Relaxed structures from a DFT study of an N vacancy near the interface of SiO2 on GaN(1-100)

They can include metastable forms and reference structures, such as a clean host or a free molecule. Learned potentials proposed many of the starting structures, and made any amorphous part.

A periodic cell (Ga160H8N159O140Si70, charge +1), relaxed in HSE06:
537
Lattice="12.7344 10.3688 0 -12.7344 10.3688 0 -0.7418 0.9081 25.2844" pbc="T T T"
N -1.84 4.703 0.424
N -1.839 15.072 0.423
Ga -1.83 2.729 0.597
N 4.573 4.839 0.637
Ga 1.393 8.045 0.606
N -11.272 10.04 0.609
N 1.461 10.037 0.613
Ga -1.832 13.102 0.595
N 4.572 15.206 0.637
Ga 1.393 18.419 0.606
Ga 1.404 2.797 0.691
N -5.021 4.611 0.704
N 1.396 4.752 0.675
Ga -1.804 7.934 0.654
Ga -4.999 8.02 0.698
Ga 7.739 8.019 0.701
N -1.881 9.889 0.656
N 10.852 9.892 0.653
Ga 1.404 13.169 0.691
N -5.02 14.981 0.704
N 1.396 15.118 0.676
Ga -1.801 18.308 0.655
Ga -8.184 8.058 0.806
Ga 4.553 8.055 0.808
N -8.113 10.013 0.833
N 4.616 10.011 0.845
Ga -8.141 13.25 0.807
Ga 4.594 13.251 0.808
N -5.037 9.989 0.911
N 7.695 9.988 0.915
Ga -5.003 13.068 0.942
Ga 7.73 13.067 0.943
Ga -0.215 0.242 1.499
Ga -3.398 5.363 1.544
Ga -0.254 5.425 1.469
Ga -0.218 10.613 1.484
Ga -3.395 15.735 1.544
Ga -0.252 15.799 1.47
N -0.224 2.193 1.579
Ga 2.969 5.481 1.594
N -3.392 7.313 1.629
N -0.183 7.38 1.595
N -0.223 12.558 1.581
Ga 2.968 15.854 1.595
N -3.391 17.683 1.63
N -0.184 17.749 1.593
Ga -6.564 5.428 1.652
Ga 6.172 5.426 1.652
N -6.576 7.371 1.69
N 2.917 7.426 1.681
N 6.159 7.37 1.692
Ga -3.39 10.584 1.723
Ga 9.348 10.583 1.725
Ga -9.748 10.654 1.694
Ga 2.983 10.655 1.691
N -3.329 12.527 1.727
N 9.402 12.527 1.727
N -9.752 12.606 1.689
N 2.979 12.601 1.694
N 2.919 17.794 1.677
Ga -6.588 10.639 1.838
Ga 6.148 10.639 1.842
N -6.62 12.577 1.837
N 6.111 12.576 1.839
Ga -0.225 2.825 3.416
N -3.388 4.777 3.42
N -0.229 4.794 3.354
N 2.97 4.819 3.439
Ga -0.213 8.004 3.422
N -0.207 9.971 3.389
Ga -0.235 13.202 3.412
N -3.384 15.147 3.42
N -0.227 15.157 3.353
N 2.97 15.181 3.439
Ga -0.202 18.381 3.425
N -0.207 20.346 3.379
Ga -3.364 2.823 3.52
Ga 2.968 2.857 3.505
Ga -9.793 8.03 3.503
Ga -6.577 8.002 3.524
Ga -3.388 7.971 3.463
Ga 2.949 8.022 3.503
Ga 6.162 7.999 3.524
Ga 9.352 7.973 3.466
N -3.38 9.93 3.528
N 9.35 9.932 3.529
N -9.768 9.988 3.503
N 2.955 9.984 3.524
Ga -3.366 13.196 3.518
Ga 2.975 13.232 3.504
N -6.58 15.174 3.496
N 6.151 15.174 3.496
N -6.584 9.952 3.613
N 6.142 9.95 3.618
Ga -6.583 13.223 3.608
Ga 6.152 13.226 3.608
Ga -1.793 5.418 4.345
Ga 1.351 5.42 4.339
Ga 1.342 10.644 4.324
Ga -1.788 15.792 4.347
Ga 1.352 15.808 4.339
N -1.774 2.186 4.411
N 1.357 2.213 4.382
Ga -4.967 5.424 4.391
Ga 4.551 5.442 4.401
N -8.195 7.391 4.427
N -4.971 7.368 4.422
N -1.778 7.37 4.389
N 1.355 7.403 4.423
N 4.539 7.391 4.427
N 7.763 7.369 4.423
Ga -11.382 10.623 4.372
Ga -1.779 10.599 4.378
Ga 10.962 10.595 4.381
N -4.957 12.558 4.448
N -1.773 12.551 4.41
N 1.355 12.571 4.389
N 7.773 12.558 4.449
Ga -4.963 15.792 4.391
Ga 4.548 15.817 4.402
N -1.776 17.74 4.39
N 1.356 17.755 4.415
Ga -8.194 10.62 4.459
Ga -4.964 10.599 4.452
Ga 4.543 10.626 4.459
Ga 7.77 10.599 4.454
N -8.196 12.577 4.46
N 4.536 12.574 4.46
Ga -1.796 2.829 6.237
Ga 1.363 2.835 6.22
N -4.974 4.787 6.233
N -1.798 4.791 6.2
N 1.364 4.803 6.194
N 4.56 4.802 6.24
Ga -1.785 8.005 6.227
N -11.366 9.98 6.214
N -1.75 9.961 6.219
N 10.949 9.967 6.224
Ga -1.792 13.199 6.233
Ga 1.363 13.223 6.219
N -4.969 15.156 6.233
N -1.792 15.152 6.2
N 1.365 15.165 6.191
N 4.556 15.164 6.24
Ga -1.778 18.381 6.233
Ga 1.369 7.945 6.26
Ga -8.187 8.023 6.267
Ga -4.976 8.01 6.257
Ga 4.553 8.014 6.263
Ga 7.761 8.009 6.258
N -8.185 9.973 6.275
N -4.962 9.963 6.276
N 4.517 9.967 6.274
N 7.75 9.963 6.277
Ga -8.178 13.211 6.275
Ga -4.964 13.201 6.27
Ga 4.555 13.216 6.272
Ga 7.766 13.202 6.271
Ga 1.371 18.393 6.25
Ga 2.955 5.42 7.141
Ga -0.182 10.601 7.149
N -0.2 12.545 7.147
N -9.783 12.571 7.146
N 2.939 12.554 7.142
Ga -0.217 15.803 7.147
Ga 2.952 15.81 7.138
N -0.215 2.198 7.155
Ga -3.381 5.42 7.155
Ga -0.222 5.413 7.151
N -6.585 7.38 7.165
N -3.365 7.375 7.154
N -0.2 7.39 7.205
N 2.95 7.4 7.202
N 6.146 7.381 7.166
Ga -9.785 10.613 7.163
Ga -6.578 10.609 7.161
Ga -3.362 10.607 7.159
Ga 2.957 10.62 7.185
Ga 6.149 10.61 7.166
Ga 9.361 10.606 7.158
N -6.567 12.567 7.163
N -3.368 12.56 7.179
N 6.157 12.564 7.163
N 9.354 12.563 7.182
Ga -6.564 15.796 7.153
Ga -3.374 15.79 7.154
Ga 6.165 15.799 7.152
N -3.368 17.742 7.155
N -0.199 17.751 7.202
N 2.953 17.758 7.2
Ga -0.207 20.977 7.158
Ga -0.224 2.834 8.983
N -3.38 4.785 8.995
N -0.22 4.797 8.99
N 2.955 4.8 8.97
Ga -6.591 8.016 9.005
Ga -3.363 8.014 8.987
Ga 6.146 8.013 9.008
N -9.777 9.973 8.989
N -6.585 9.966 8.98
N -3.372 9.97 8.983
N -0.186 9.961 8.97
N 2.945 9.966 8.985
N 6.14 9.965 8.98
N 9.353 9.972 8.987
Ga -9.773 13.204 8.972
Ga -6.566 13.209 8.993
Ga -3.388 13.204 9.02
Ga -0.219 13.203 8.983
Ga 2.958 13.209 8.976
Ga 6.166 13.211 8.993
Ga 9.343 13.203 9.022
N -6.562 15.163 8.991
N -3.378 15.152 8.994
N -0.218 15.157 8.984
N 2.954 15.161 8.966
N 6.17 15.162 8.989
Ga -3.361 18.384 8.987
N -0.205 20.336 8.988
Ga -0.177 8.012 9.069
Ga 2.955 8.019 9.072
Ga -0.179 18.388 9.057
Ga 2.956 18.397 9.058
N -1.801 2.201 9.938
N 1.37 2.181 9.86
Ga -4.966 5.405 9.936
Ga 4.562 5.437 9.877
Ga 1.371 5.451 9.912
N -4.967 7.359 9.856
N -1.778 7.367 9.947
N 7.766 7.358 9.856
Ga -11.355 10.582 9.936
Ga -8.181 10.594 9.906
Ga -4.993 10.623 9.87
Ga -1.786 10.61 9.902
Ga 1.379 10.585 9.947
Ga 4.557 10.596 9.91
Ga 7.739 10.623 9.872
Ga 10.946 10.609 9.908
N 1.37 12.544 9.861
N -8.166 12.556 9.864
N -4.989 12.579 9.946
N -1.794 12.566 9.933
N 4.563 12.553 9.861
N 7.739 12.58 9.947
Ga -4.962 15.774 9.936
Ga 1.37 15.825 9.907
Ga 4.558 15.81 9.874
N -1.779 17.735 9.948
Ga -1.807 5.41 9.954
N -8.184 7.39 9.975
N 4.55 7.39 9.976
Ga -1.803 15.781 9.95
N 1.401 7.398 10.08
N 1.401 17.768 10.075
Ga 1.377 2.868 11.641
Ga -4.96 8.033 11.642
Ga 7.775 8.033 11.643
Ga 1.376 13.242 11.642
N 1.362 4.832 11.717
N 4.562 4.801 11.676
N -8.199 9.958 11.722
N -5.008 9.977 11.664
N -1.777 9.951 11.711
N 4.528 9.956 11.72
N 7.72 9.977 11.666
N 10.948 9.953 11.72
Ga -8.178 13.212 11.667
Ga 4.554 13.214 11.667
N 1.362 15.201 11.713
N 4.561 15.169 11.673
Ga -1.793 2.847 11.779
N -4.946 4.775 11.794
N -1.827 4.796 11.802
Ga -8.158 8.023 11.844
Ga -1.774 8.002 11.774
Ga 4.576 8.02 11.848
N -11.348 9.931 11.756
N 1.386 9.929 11.757
Ga -5.018 13.201 11.812
Ga -1.79 13.217 11.776
Ga 7.714 13.201 11.813
N -4.944 15.143 11.794
N -1.826 15.163 11.799
Ga -1.775 18.373 11.773
Ga 1.414 8.01 12.027
Ga 1.412 18.381 12.016
N -9.783 12.594 12.514
N 2.95 12.593 12.514
N -0.164 2.146 12.611
N -6.482 7.331 12.602
N 6.251 7.33 12.602
N -3.411 7.421 12.642
Ga -3.405 10.579 12.582
Ga 9.326 10.58 12.587
N -3.392 12.512 12.631
N -0.163 12.514 12.61
N 9.337 12.513 12.635
Ga 6.147 15.744 12.649
N -3.413 17.789 12.643
Ga 2.986 5.407 12.656
Ga -6.597 10.544 12.66
Ga -0.202 10.546 12.692
Ga 6.135 10.543 12.661
Ga -9.771 10.613 12.714
Ga 2.962 10.615 12.718
N -6.639 12.506 12.719
N 6.091 12.505 12.718
Ga -6.585 15.742 12.651
Ga -0.212 15.738 12.748
Ga 2.986 15.78 12.653
Ga -0.202 20.914 12.69
Ga -3.392 5.44 12.813
Ga -0.213 5.366 12.751
Ga -3.39 15.809 12.812
N -0.241 7.321 12.905
N -0.241 17.691 12.903
N 3.102 7.367 13.1
N 3.103 17.736 13.098
H -3.362 12.78 13.615
H 9.366 12.782 13.619
O 2.883 14.81 14.148
Si 0.04 2.758 14.244
O -0.182 4.337 14.247
O 2.885 4.44 14.152
Si -6.359 7.964 14.248
Si 6.373 7.962 14.249
Si -3.515 8.18 14.248
O -6.634 9.533 14.176
O 6.09 9.53 14.175
O -3.565 9.772 14.175
O 9.155 9.771 14.18
H -9.846 10.274 14.195
H 2.885 10.271 14.197
Si 0.039 13.129 14.243
Si -9.839 13.225 14.159
Si 2.894 13.227 14.158
O -0.182 14.707 14.243
O -6.748 14.769 14.173
O 5.984 14.77 14.171
Si -3.518 18.548 14.249
O -0.227 9.611 14.259
Si -6.977 13.201 14.327
Si 5.755 13.202 14.327
O -0.227 19.981 14.26
Si -0.585 8.076 14.513
Si -0.585 18.446 14.511
O -3.274 5.047 14.589
O -3.271 15.415 14.588
O 1.51 2.294 14.774
O -8.461 12.714 14.809
O 1.509 12.663 14.774
O 4.271 12.715 14.809
O -7.521 7.074 14.931
O 5.211 7.072 14.932
Si 3.637 7.48 14.887
O -4.903 7.602 14.88
O 7.829 7.6 14.88
O -2.129 7.754 14.93
Si 3.638 17.851 14.883
O -2.13 18.126 14.929
O -1.082 1.931 15.053
O -1.082 12.3 15.052
O -6.07 12.522 15.441
O 6.663 12.523 15.439
O -9.035 8.914 15.679
O 3.697 8.913 15.68
O 2.851 6.448 15.838
O 0.161 7.389 15.757
O 2.853 16.817 15.835
O 0.159 17.756 15.755
Si -3.381 4.721 16.16
Si -3.379 15.09 16.159
O -4.841 4.143 16.499
O -4.839 14.511 16.498
Si -1.37 2.306 16.595
O -2.355 3.551 16.588
Si -1.37 12.675 16.595
O -2.353 13.921 16.589
Si -5.469 13.083 16.827
Si 7.264 13.083 16.826
O 8.243 11.865 17.15
O -4.491 11.865 17.151
O 0.027 2.73 17.265
O -3.134 5.879 17.256
Si -8.836 9.161 17.287
Si 3.898 9.162 17.288
O 0.028 13.098 17.265
O -3.134 16.249 17.255
Si 0.096 7.587 17.377
O -1.963 11.413 17.401
O 10.77 11.413 17.401
Si 0.096 17.954 17.375
Si 2.784 6.414 17.47
Si 2.786 16.783 17.467
O 0.399 9.161 17.585
O -9.942 10.289 17.643
O 2.792 10.29 17.644
O 0.401 19.527 17.583
O 1.244 6.586 17.926
O 1.246 16.953 17.922
O -9.104 7.705 17.956
O 3.629 7.706 17.958
O -7.452 9.629 18.008
O 5.282 9.629 18.009
O 3.416 5.097 18.149
O -6.436 13.345 18.075
O 6.296 13.343 18.073
O 3.417 15.465 18.146
O -1.255 7.286 18.184
Si -3.371 11.46 18.197
Si 9.362 11.46 18.196
O -1.253 17.653 18.184
Si -11.293 9.986 18.482
Si 1.441 9.988 18.483
Si -2.621 6.549 18.627
Si -2.62 16.918 18.626
Si 0.436 2.506 18.81
O -3.699 10.038 18.803
O 9.032 10.039 18.802
Si 0.436 12.876 18.81
O 1.652 3.46 19.117
O -3.792 7.529 19.141
O -11.92 11.335 19.057
O 0.815 11.336 19.059
O 1.652 13.83 19.117
O -3.792 17.899 19.139
Si 3.104 4.037 19.342
O -3.309 12.614 19.329
O 9.425 12.616 19.328
Si 3.104 14.407 19.34
O -8.575 13.2 19.398
O 4.159 13.201 19.4
Si -6.993 12.945 19.526
Si 5.741 12.944 19.526
Si -7.104 9.863 19.601
Si 5.63 9.861 19.602
O 1.846 9.012 19.679
O 1.847 19.379 19.678
O -0.775 2.939 19.764
Si -4.179 8.918 19.841
Si 8.555 8.918 19.84
O -6.691 11.402 19.834
O 6.042 11.402 19.836
O -0.775 13.308 19.765
O -2.303 5.618 19.938
O -2.305 15.986 19.937
O -5.792 9.001 20.047
O 6.942 9 20.047
Si -2.131 2.403 20.428
Si -2.131 12.772 20.43
O -8.42 9.584 20.526
O 4.314 9.582 20.526
O -6.338 13.796 20.746
O 6.398 13.795 20.745
O 3.117 4.704 20.803
Si -9.812 8.796 20.842
Si 2.922 8.794 20.841
O 3.117 15.076 20.8
O 3.326 7.256 20.935
O 3.33 17.628 20.939
O -1.839 11.294 20.976
O 10.895 11.293 20.971
O -4.567 5.338 21.164
O 5.478 5.824 21.233
O -3.311 9.114 21.212
O 9.423 9.113 21.211
O -4.568 15.707 21.166
O 5.48 16.191 21.234
Si -2.968 5.089 21.324
Si -2.969 15.459 21.324
O -2.637 3.51 21.482
Si 3.881 5.898 21.531
O -2.637 13.879 21.483
Si -6.041 15.164 21.547
Si 6.695 15.163 21.546
Si 3.882 16.268 21.531
O -0.677 8.997 21.783
Si -2.022 9.92 21.796
O -0.678 19.367 21.784
Si -2.023 20.29 21.796
O -10.675 9.175 22.144
O 2.061 9.173 22.145
O -2.391 5.766 22.716
O -2.39 16.136 22.715
Si 0.583 9.3 22.791
Si 0.582 19.67 22.792
O 3.488 5.795 23.111
O -12.425 10.884 23.128
O 0.31 10.882 23.129
O 3.49 16.16 23.111
O -6.028 15.057 23.172
O 6.711 15.055 23.172
O -2.212 10.418 23.318
O 10.518 10.423 23.314
O -4.521 11.044 23.841
O 8.208 11.045 23.842
O -7.307 11.075 23.9
O 5.421 11.067 23.909
O -10.107 11.267 23.858
O 2.625 11.256 23.866
O -4.461 6.615 23.968
O -4.462 16.983 23.965
Si -2.856 6.465 24.108
O -7.103 6.82 24.146
O 5.63 6.823 24.147
Si -2.856 16.836 24.107
O 0.556 8.441 24.156
O 0.556 18.81 24.155
Si -5.832 5.858 24.257
Si -2.988 11.402 24.291
Si 9.742 11.404 24.292
Si -11.639 11.664 24.268
Si 1.094 11.661 24.269
Si -5.833 16.229 24.257
O -2.649 2.597 24.375
O 0.788 2.857 24.376
Si 4.04 6.621 24.372
O -2.283 7.917 24.385
O -2.636 12.962 24.378
O 0.789 13.222 24.38
Si 4.04 16.989 24.371
O -2.287 18.289 24.384
O -9.259 8.095 24.53
O 3.473 8.096 24.534
H -5.696 8.737 24.468
H 7.035 8.737 24.471
Si -8.704 11.674 24.508
Si 4.027 11.669 24.515
Si -5.874 11.541 24.552
Si 6.856 11.538 24.555
O -8.655 13.265 24.554
O 4.066 13.26 24.558
O -5.779 13.111 24.666
O 6.936 13.109 24.668
H 0.686 5.993 24.994
H 0.687 16.361 24.994
